Relaxed structures from a DFT study of these cases:
- methoxo(methyl)bis(methylcyclopentadienyl)hafnium adsorbed on amorphous Ta2O5 with 4.7 OH per nm²
- the reaction O-H* + Hf(MeCp)2Me(OMe) → O-Hf(MeCp)2(OMe)* + CH4 (Hf(MeCp)2Me(OMe) = methoxo(methyl)bis(methylcyclopentadienyl)hafnium) on amorphous Ta2O5 with 4.7 OH per nm²
- the reaction O-H* + Hf(MeCp)2Me(OMe) → O-Hf(MeCp)2Me* + MeOH (Hf(MeCp)2Me(OMe) = methoxo(methyl)bis(methylcyclopentadienyl)hafnium) on amorphous Ta2O5 with 4.7 OH per nm²

They can include metastable forms and reference structures, such as a clean host or a free molecule. Learned potentials proposed many of the starting structures, and made any amorphous part.

A slab (C13H28HfO66Ta24), relaxed in r2SCAN+rVV10 with the first 49 atoms held:
132
Lattice="11.1278 0 0 -0.443 11.4116 0 0 0 35" pbc="T T F"
H 3.724 9.519 6
H 2.882 7.387 6.176
O 2.842 9.295 6.318
O 2.924 6.495 6.567
H 0.595 9.244 6.573
H 1.854 0.684 7.546
O 0.745 9.534 7.479
H 6.773 5.905 7.679
O 9.882 7.999 7.74
O 7.698 6.181 7.752
O 4.599 10.291 7.785
O 2.536 0.328 8.125
O 4.84 5.154 8.054
Ta 2.679 9.712 8.248
Ta 3.183 6.081 8.387
O 7.596 0.341 8.471
O 9.711 10.951 8.577
H 5.228 4.593 8.747
O 1.61 5.16 8.701
O 10.525 2.332 8.774
O 10.202 5.142 8.752
Ta 9.133 6.652 8.841
O 3.209 7.957 8.753
Ta 5.841 0.005 9.033
O 1.934 2.64 8.963
Ta 10.502 9.309 9.037
O 4.866 1.625 9.154
Ta 9.224 1.087 9.33
Ta 0.371 3.85 9.551
O 7.918 2.576 9.663
O 1.227 9.525 9.707
Ta 3.028 1.444 9.814
O 8.508 8.423 9.819
O 3.427 10.754 9.916
O -0.254 7.551 10.129
O 3.652 5.793 10.381
O 8.093 5.995 10.474
O 5.946 4.169 10.618
O 5.814 10.594 10.649
Ta 7.89 4.029 10.814
O 9.86 3.814 10.904
O 9.649 0.663 11.041
O 5.704 8.032 10.97
O 10.435 9.963 11.014
O 1.763 1.004 11.234
O 3.557 2.826 11.165
O 1.224 3.877 11.188
Ta 7.494 7.897 11.373
O 2.809 8.551 11.393
Ta 4.324 4.609 11.545
Ta 0.81 8.431 11.543
Ta 4.378 9.511 11.611
Ta -0.21 11.41 12.215
O 1.227 6.764 12.414
O 7.705 9.409 12.464
O 3.76 11.199 12.513
O -0.055 2.039 12.57
O 8.002 3.505 12.595
Ta 1.943 2.722 12.716
O 10.203 8.095 12.704
O 0.992 9.986 12.721
O 5.355 5.547 12.863
Ta 10.014 3.583 13.023
O 2.923 4.595 12.954
O 9.961 5.424 12.977
O 7.693 6.825 12.985
O 4.822 8.998 13.347
O 3.561 2.277 13.68
O 9.702 11.112 13.694
O 1.613 0.871 13.767
O 0.797 3.926 13.851
Ta 1.744 5.832 14.015
Ta 3.46 0.368 14.078
Ta 9.654 7.005 14.065
O 3.062 7.156 14.237
Ta 8.202 10.15 14.157
O 6.7 11.288 14.234
Ta 6.467 5.971 14.302
O 9.418 3.242 14.818
O 0.143 6.647 14.915
O 8.667 8.478 14.953
O 2.882 10.057 15.01
O 8.301 5.704 15.125
Ta 3.994 8.535 15.143
O 6.235 4.314 15.248
O 5.668 7.262 15.273
O 4.809 0.775 15.463
O 2.355 5.288 15.829
Ta 7.954 3.818 15.903
Ta 6.525 0.339 16.046
O 5.402 9.693 16.148
O 7.342 2.031 16.194
O 7.983 10.719 16.172
H 1.903 4.589 16.309
H 6.072 9.115 16.534
H 2.979 6.891 16.754
H 7.745 7.352 16.794
O 3.38 7.782 16.797
H 8.33 10.222 16.919
H 4.596 5.113 17.415
H 10.256 6.224 17.479
O 8.199 4.385 17.633
H 5.749 2.736 17.942
C 7.712 7.419 17.87
H 10.719 7.854 17.932
O 6.379 0.171 17.96
C 10.228 6.948 18.296
H 5.556 7.811 18.285
C 4.903 4.754 18.388
H 5.609 10.811 18.428
C 5.508 3.499 18.664
C 8.826 7.23 18.728
C 6.563 7.672 18.657
Hf 7.186 5.314 19.142
H 10.824 6.556 19.12
C 4.736 5.423 19.623
H 4.293 6.398 19.756
C 6.963 7.634 20.017
C 5.737 3.397 20.052
C 8.352 7.365 20.055
H 6.938 1.625 20.164
H 8.559 3.403 20.639
C 5.279 4.608 20.64
H 9.549 4.858 20.582
C 8.528 4.492 20.731
C 6.239 2.194 20.777
H 8.951 7.263 20.946
H 6.321 7.775 20.875
H 5.401 1.533 21.012
H 6.725 2.464 21.715
H 5.324 4.845 21.693
H 8.247 4.723 21.764

A slab (C13H28HfO66Ta24), relaxed in r2SCAN+rVV10 with the first 49 atoms held:
132
Lattice="11.1278 0 0 -0.443 11.4116 0 0 0 35" pbc="T T F"
H 3.724 9.519 6
H 2.882 7.387 6.176
O 2.842 9.295 6.318
O 2.924 6.495 6.567
H 0.595 9.244 6.573
H 1.854 0.684 7.546
O 0.745 9.534 7.479
H 6.773 5.905 7.679
O 9.882 7.999 7.74
O 7.698 6.181 7.752
O 4.599 10.292 7.785
O 2.536 0.328 8.125
O 4.84 5.154 8.054
Ta 2.679 9.712 8.248
Ta 3.183 6.081 8.387
O 7.596 0.341 8.471
O 9.711 10.951 8.577
H 5.228 4.592 8.747
O 1.61 5.16 8.701
O 10.525 2.332 8.774
O 10.202 5.142 8.752
Ta 9.133 6.652 8.841
O 3.209 7.957 8.753
Ta 5.841 0.005 9.033
O 1.934 2.64 8.963
Ta 10.502 9.309 9.037
O 4.866 1.625 9.154
Ta 9.224 1.087 9.33
Ta 0.372 3.85 9.551
O 7.918 2.576 9.663
O 1.227 9.526 9.707
Ta 3.028 1.444 9.814
O 8.508 8.423 9.819
O 3.427 10.754 9.916
O -0.254 7.551 10.129
O 3.652 5.792 10.381
O 8.093 5.994 10.474
O 5.946 4.169 10.618
O 5.814 10.594 10.649
Ta 7.89 4.029 10.814
O 9.86 3.814 10.904
O 9.649 0.663 11.041
O 5.704 8.032 10.97
O 10.435 9.963 11.014
O 1.763 1.004 11.234
O 3.557 2.826 11.165
O 1.224 3.877 11.188
Ta 7.494 7.897 11.373
O 2.809 8.551 11.393
Ta 4.325 4.611 11.545
Ta 0.81 8.43 11.543
Ta 4.378 9.512 11.611
Ta -0.211 11.408 12.216
O 1.225 6.762 12.411
O 7.699 9.408 12.469
O 3.762 11.197 12.518
O -0.052 2.037 12.57
O 8.004 3.505 12.594
Ta 1.947 2.719 12.717
O 10.201 8.094 12.703
O 0.989 9.983 12.723
O 5.356 5.557 12.855
Ta 10.018 3.582 13.017
O 2.926 4.591 12.956
O 9.964 5.422 12.982
O 7.698 6.824 12.983
O 4.825 8.995 13.346
O 3.565 2.273 13.682
O 9.696 11.111 13.693
O 1.616 0.868 13.768
O 0.799 3.924 13.85
Ta 1.745 5.832 14.011
Ta 3.462 0.364 14.084
Ta 9.653 7.008 14.067
O 3.07 7.148 14.224
Ta 8.196 10.152 14.162
O 6.695 11.293 14.249
Ta 6.472 5.968 14.296
O 9.418 3.223 14.811
O 0.145 6.652 14.911
O 8.665 8.48 14.956
O 2.886 10.049 15.008
O 8.303 5.701 15.125
Ta 3.998 8.527 15.141
O 6.247 4.295 15.211
O 5.672 7.254 15.272
O 4.804 0.77 15.478
O 2.343 5.297 15.833
Ta 7.961 3.807 15.892
Ta 6.521 0.338 16.065
O 7.327 2.032 16.227
O 5.4 9.682 16.152
O 7.984 10.722 16.178
H 1.863 4.627 16.328
H 6.069 9.103 16.541
H 2.965 6.867 16.706
H 7.666 7.34 16.821
O 3.369 7.757 16.781
H 8.334 10.227 16.925
H 5.228 3.62 17.299
H 10.208 6.308 17.387
O 8.227 4.379 17.616
C 7.656 7.395 17.898
O 6.385 0.129 17.977
H 10.679 7.901 17.954
C 5.287 3.876 18.348
C 10.191 6.97 18.254
H 4.232 5.831 18.406
H 5.506 7.757 18.375
H 5.619 10.753 18.42
C 8.796 7.219 18.725
C 6.522 7.614 18.719
C 4.76 5.048 18.93
H 10.799 6.518 19.04
H 6.404 2.167 19.227
Hf 7.227 5.258 19.157
C 5.902 3.114 19.369
C 8.353 7.327 20.065
C 6.959 7.57 20.067
C 5.037 4.998 20.322
H 9.667 4.809 20.438
H 8.664 3.37 20.624
C 5.723 3.79 20.602
C 8.657 4.463 20.682
H 8.978 7.228 20.939
H 6.34 7.701 20.941
H 4.737 5.732 21.055
H 8.465 4.734 21.723
H 6.941 2.63 21.94
C 6.053 3.26 21.957
H 5.221 2.652 22.324
H 6.218 4.064 22.675

A slab (C13H28HfO67Ta24), relaxed in r2SCAN+rVV10 with the first 49 atoms held:
133
Lattice="11.1278 0 0 -0.443 11.4116 0 0 0 35" pbc="T T F"
H 3.724 9.519 6
H 2.882 7.387 6.176
O 2.842 9.295 6.318
O 2.924 6.495 6.567
H 0.595 9.244 6.573
H 1.854 0.684 7.546
O 0.745 9.534 7.479
H 6.773 5.905 7.679
O 9.882 7.999 7.74
O 7.698 6.181 7.752
O 4.599 10.292 7.785
O 2.536 0.328 8.125
O 4.84 5.154 8.054
Ta 2.679 9.712 8.248
Ta 3.183 6.081 8.387
O 7.596 0.341 8.471
O 9.711 10.951 8.577
H 5.228 4.592 8.747
O 1.61 5.16 8.701
O 10.525 2.332 8.774
O 10.202 5.142 8.752
Ta 9.133 6.652 8.841
O 3.209 7.957 8.753
Ta 5.841 0.005 9.033
O 1.934 2.64 8.963
Ta 10.502 9.309 9.037
O 4.866 1.625 9.154
Ta 9.224 1.087 9.33
Ta 0.372 3.85 9.551
O 7.918 2.576 9.663
O 1.227 9.526 9.707
Ta 3.028 1.444 9.814
O 8.508 8.423 9.819
O 3.427 10.754 9.916
O -0.254 7.551 10.128
O 3.652 5.792 10.381
O 8.093 5.994 10.474
O 5.946 4.169 10.618
O 5.814 10.594 10.649
Ta 7.89 4.029 10.814
O 9.86 3.814 10.904
O 9.649 0.663 11.041
O 5.704 8.032 10.97
O 10.435 9.963 11.014
O 1.763 1.004 11.234
O 3.557 2.826 11.165
O 1.224 3.877 11.188
Ta 7.494 7.897 11.373
O 2.809 8.551 11.393
Ta 4.33 4.617 11.549
Ta 0.807 8.429 11.546
Ta 4.379 9.509 11.61
Ta -0.201 11.407 12.213
O 1.22 6.764 12.422
O 7.694 9.41 12.474
O 3.778 11.195 12.525
O -0.042 2.028 12.578
O 7.999 3.486 12.568
Ta 1.95 2.722 12.721
O 10.201 8.093 12.713
O 0.993 9.98 12.723
O 5.359 5.589 12.835
Ta 10.007 3.572 12.998
O 2.924 4.595 12.964
O 9.945 5.412 13.026
O 7.714 6.819 12.99
O 4.832 8.979 13.342
O 3.577 2.284 13.683
O 9.713 11.106 13.696
O 1.641 0.863 13.771
O 0.788 3.92 13.853
Ta 1.739 5.832 14.019
Ta 3.49 0.378 14.091
Ta 9.645 7.018 14.086
O 3.071 7.138 14.248
Ta 8.202 10.169 14.157
Ta 6.494 5.927 14.292
O 6.734 11.354 14.258
O 9.309 3.175 14.741
O 0.142 6.669 14.927
O 8.657 8.501 14.969
O 2.935 10.06 15.016
O 6.346 4.22 15.069
Ta 4.027 8.517 15.141
O 8.314 5.734 15.204
O 5.665 7.198 15.295
O 4.84 0.803 15.485
O 2.294 5.286 15.858
Ta 8.048 3.835 15.984
Ta 6.56 0.388 16.073
O 5.452 9.685 16.116
O 8.009 10.745 16.184
H 1.714 4.675 16.323
O 7.377 2.055 16.356
H 6.166 9.108 16.415
H 2.943 6.911 16.744
O 3.368 7.79 16.795
H 8.364 10.232 16.914
H 5.036 5.615 17.044
H 7.448 7.338 17.018
H 4.847 3.854 17.084
O 9.201 4.214 17.443
H 10.064 6.979 17.442
C 5.281 4.709 17.601
O 6.698 4.548 17.687
O 6.357 0.105 17.985
C 7.926 7.287 17.986
C 9.306 7.089 18.205
H 5.472 10.719 18.287
H 5.234 7.537 18.534
H 4.86 4.787 18.605
H 8.243 1.808 19.026
Hf 8.211 4.973 18.973
H 5.532 2.328 19.159
C 7.262 7.327 19.242
C 5.805 7.592 19.462
C 9.51 6.99 19.604
C 8.253 2.581 19.78
H 5.665 8.592 19.883
H 10.418 3.042 20.023
H 10.46 6.845 20.097
C 5.701 2.659 20.182
H 5.359 6.892 20.173
C 8.251 7.151 20.239
C 9.394 3.235 20.309
C 7.1 3.139 20.377
H 4.969 3.424 20.443
H 5.52 1.796 20.829
C 8.952 4.214 21.225
C 7.533 4.17 21.251
H 8.073 7.14 21.304
H 9.578 4.885 21.792
H 6.888 4.786 21.863

A slab (C13H28HfO67Ta24), relaxed in r2SCAN+rVV10 with the first 49 atoms held:
133
Lattice="11.1278 0 0 -0.443 11.4116 0 0 0 35" pbc="T T F"
H 3.724 9.519 6
H 2.882 7.387 6.176
O 2.842 9.295 6.318
O 2.924 6.495 6.567
H 0.595 9.244 6.573
H 1.854 0.684 7.546
O 0.745 9.534 7.479
H 6.773 5.905 7.679
O 9.882 7.999 7.74
O 7.698 6.181 7.752
O 4.599 10.292 7.785
O 2.536 0.328 8.125
O 4.84 5.154 8.054
Ta 2.679 9.712 8.248
Ta 3.183 6.081 8.387
O 7.596 0.341 8.471
O 9.711 10.951 8.577
H 5.228 4.592 8.747
O 1.61 5.16 8.701
O 10.525 2.332 8.774
O 10.202 5.142 8.752
Ta 9.133 6.652 8.841
O 3.209 7.957 8.753
Ta 5.841 0.005 9.033
O 1.934 2.64 8.963
Ta 10.502 9.309 9.037
O 4.866 1.625 9.154
Ta 9.224 1.087 9.33
Ta 0.372 3.85 9.551
O 7.918 2.576 9.663
O 1.227 9.526 9.707
Ta 3.028 1.444 9.814
O 8.508 8.423 9.819
O 3.427 10.754 9.916
O -0.254 7.551 10.128
O 3.652 5.792 10.381
O 8.093 5.994 10.474
O 5.946 4.169 10.618
O 5.814 10.594 10.649
Ta 7.89 4.029 10.814
O 9.86 3.814 10.904
O 9.649 0.663 11.041
O 5.704 8.032 10.97
O 10.435 9.963 11.014
O 1.763 1.004 11.234
O 3.557 2.826 11.165
O 1.224 3.877 11.188
Ta 7.494 7.897 11.373
O 2.809 8.551 11.393
Ta 4.33 4.617 11.55
Ta 0.807 8.428 11.546
Ta 4.379 9.509 11.61
Ta -0.2 11.406 12.213
O 1.22 6.764 12.422
O 7.694 9.411 12.474
O 3.778 11.195 12.525
O -0.042 2.028 12.579
O 7.998 3.487 12.568
Ta 1.95 2.722 12.721
O 10.2 8.092 12.712
O 0.993 9.98 12.723
O 5.359 5.586 12.836
Ta 10.007 3.572 12.998
O 2.923 4.596 12.963
O 9.945 5.412 13.026
O 7.713 6.819 12.99
O 4.832 8.979 13.342
O 3.577 2.285 13.683
O 9.714 11.106 13.696
O 1.642 0.863 13.771
O 0.788 3.92 13.853
Ta 1.738 5.832 14.021
Ta 3.492 0.379 14.091
Ta 9.644 7.018 14.086
Ta 8.202 10.17 14.157
Ta 6.494 5.927 14.293
O 3.07 7.14 14.25
O 6.736 11.358 14.258
O 9.308 3.175 14.74
O 0.142 6.669 14.927
O 8.657 8.501 14.968
O 2.937 10.061 15.017
O 6.346 4.222 15.076
Ta 4.028 8.518 15.142
O 8.315 5.735 15.204
O 5.666 7.2 15.295
O 4.842 0.805 15.485
O 2.296 5.284 15.857
Ta 8.05 3.837 15.987
Ta 6.561 0.391 16.074
O 5.454 9.688 16.115
O 8.01 10.746 16.184
H 1.721 4.667 16.32
O 7.379 2.058 16.361
H 6.167 9.111 16.415
H 2.949 6.912 16.747
O 3.371 7.793 16.797
H 8.365 10.232 16.914
H 7.473 7.348 17.012
H 4.854 3.874 17.103
H 5.053 5.634 17.061
O 9.213 4.215 17.439
H 10.09 6.979 17.424
C 5.297 4.728 17.616
O 6.714 4.558 17.692
O 6.356 0.105 17.985
C 7.955 7.298 17.977
C 9.336 7.095 18.19
H 5.468 10.72 18.285
H 5.265 7.557 18.542
H 4.884 4.807 18.623
H 8.281 1.821 19.033
Hf 8.234 4.986 18.971
H 5.564 2.342 19.159
C 7.298 7.345 19.237
C 5.844 7.62 19.465
C 9.546 6.999 19.588
C 8.287 2.597 19.786
H 5.713 8.627 19.873
H 10.449 3.068 20.029
H 10.497 6.851 20.078
C 5.734 2.667 20.185
H 5.399 6.932 20.188
C 8.291 7.168 20.229
C 9.424 3.257 20.313
C 7.13 3.152 20.38
H 4.998 3.426 20.454
H 5.559 1.798 20.825
C 8.978 4.236 21.227
C 7.559 4.188 21.252
H 8.119 7.162 21.296
H 9.601 4.912 21.793
H 6.911 4.802 21.861

A slab (C14H32HfO67Ta24), relaxed in r2SCAN+rVV10 with the first 49 atoms held:
138
Lattice="11.1278 0 0 -0.443 11.4116 0 0 0 35" pbc="T T F"
H 3.724 9.519 6
H 2.882 7.387 6.176
O 2.842 9.295 6.318
O 2.924 6.495 6.567
H 0.595 9.244 6.573
H 1.854 0.684 7.546
O 0.745 9.534 7.479
H 6.773 5.905 7.679
O 9.882 7.999 7.74
O 7.698 6.181 7.752
O 4.599 10.291 7.785
O 2.536 0.328 8.125
O 4.84 5.154 8.054
Ta 2.679 9.712 8.248
Ta 3.183 6.081 8.387
O 7.596 0.341 8.471
O 9.711 10.951 8.577
H 5.228 4.593 8.747
O 1.61 5.16 8.701
O 10.525 2.332 8.774
O 10.202 5.142 8.752
Ta 9.133 6.652 8.841
O 3.209 7.957 8.753
Ta 5.841 0.005 9.033
O 1.934 2.64 8.963
Ta 10.502 9.309 9.037
O 4.866 1.625 9.154
Ta 9.224 1.087 9.33
Ta 0.371 3.85 9.551
O 7.918 2.576 9.663
O 1.227 9.525 9.707
Ta 3.028 1.444 9.814
O 8.508 8.423 9.819
O 3.427 10.754 9.916
O -0.254 7.551 10.129
O 3.652 5.793 10.381
O 8.093 5.995 10.474
O 5.946 4.169 10.618
O 5.814 10.594 10.649
Ta 7.89 4.029 10.814
O 9.86 3.814 10.904
O 9.649 0.663 11.041
O 5.704 8.032 10.97
O 10.435 9.963 11.014
O 1.763 1.004 11.234
O 3.557 2.826 11.165
O 1.224 3.877 11.188
Ta 7.494 7.897 11.373
O 2.809 8.551 11.393
Ta 4.327 4.607 11.547
Ta 0.814 8.415 11.547
Ta 4.375 9.52 11.606
Ta -0.191 11.4 12.209
O 1.231 6.731 12.381
O 7.716 9.408 12.47
O 3.78 11.229 12.512
O -0.046 2.024 12.572
O 7.985 3.499 12.57
Ta 1.933 2.732 12.72
O 10.237 8.091 12.745
O 1.006 9.979 12.714
O 2.909 4.619 12.944
O 5.378 5.496 12.889
Ta 10.007 3.571 12.996
O 9.935 5.42 13.018
O 7.705 6.833 13.006
O 4.826 9.018 13.342
O 3.557 2.335 13.722
O 9.736 11.098 13.7
O 1.654 0.874 13.759
O 0.771 3.925 13.834
Ta 1.742 5.85 14.022
Ta 3.509 0.416 14.083
Ta 9.659 7.003 14.1
O 2.948 7.295 14.244
Ta 8.224 10.163 14.157
O 6.769 11.363 14.245
Ta 6.495 5.942 14.323
O 9.317 3.159 14.72
O 0.159 6.607 14.959
O 8.677 8.494 14.977
Ta 4.001 8.574 15.14
O 2.932 10.136 15.051
O 8.331 5.735 15.193
O 5.624 7.226 15.243
O 6.338 4.289 15.274
O 4.888 0.846 15.452
O 2.487 5.164 15.712
H 2.977 4.344 15.817
Ta 8.072 3.84 16.004
Ta 6.587 0.394 16.059
O 5.476 9.726 16.086
O 8.048 10.769 16.175
O 7.423 2.067 16.347
H 6.136 9.128 16.459
H 10.618 4.18 16.717
H 3.1 6.931 16.838
O 3.432 7.843 16.82
H 8.416 10.272 16.909
O 9.739 4.201 17.112
H 7.613 7.335 17.07
H 5.678 5.267 17.576
O 7.57 4.466 17.876
H 10.299 7.462 17.871
O 6.375 0.135 17.967
H 5.705 3.578 18.108
H 0.897 5.468 18.118
C 7.383 7.546 18.115
H 0.902 3.714 18.237
C 6.186 4.55 18.225
H 7.317 8.637 18.234
H 5.475 10.782 18.326
H 6.399 7.148 18.352
H 8.846 1.529 18.708
C 0.622 4.631 18.769
C 9.834 7.152 18.797
C 8.448 7.05 19.031
Hf 9.483 4.652 19.219
H 6.095 4.873 19.262
H 6.319 2.084 19.525
H 0.19 2.141 19.58
C 9.097 2.146 19.56
H 1.266 4.68 19.653
C 10.389 2.462 20.021
C 10.517 6.803 19.992
H 0.456 6.817 20.132
C 8.274 6.544 20.345
C 8.149 2.75 20.43
C 6.691 2.436 20.484
H 6.09 3.279 20.827
H 7.324 6.374 20.832
C 9.557 6.438 20.95
C 10.257 3.31 21.147
H 6.54 1.622 21.199
C 8.874 3.477 21.396
H -0.06 3.746 21.71
H 9.758 6.127 21.962
H 8.434 4.047 22.202
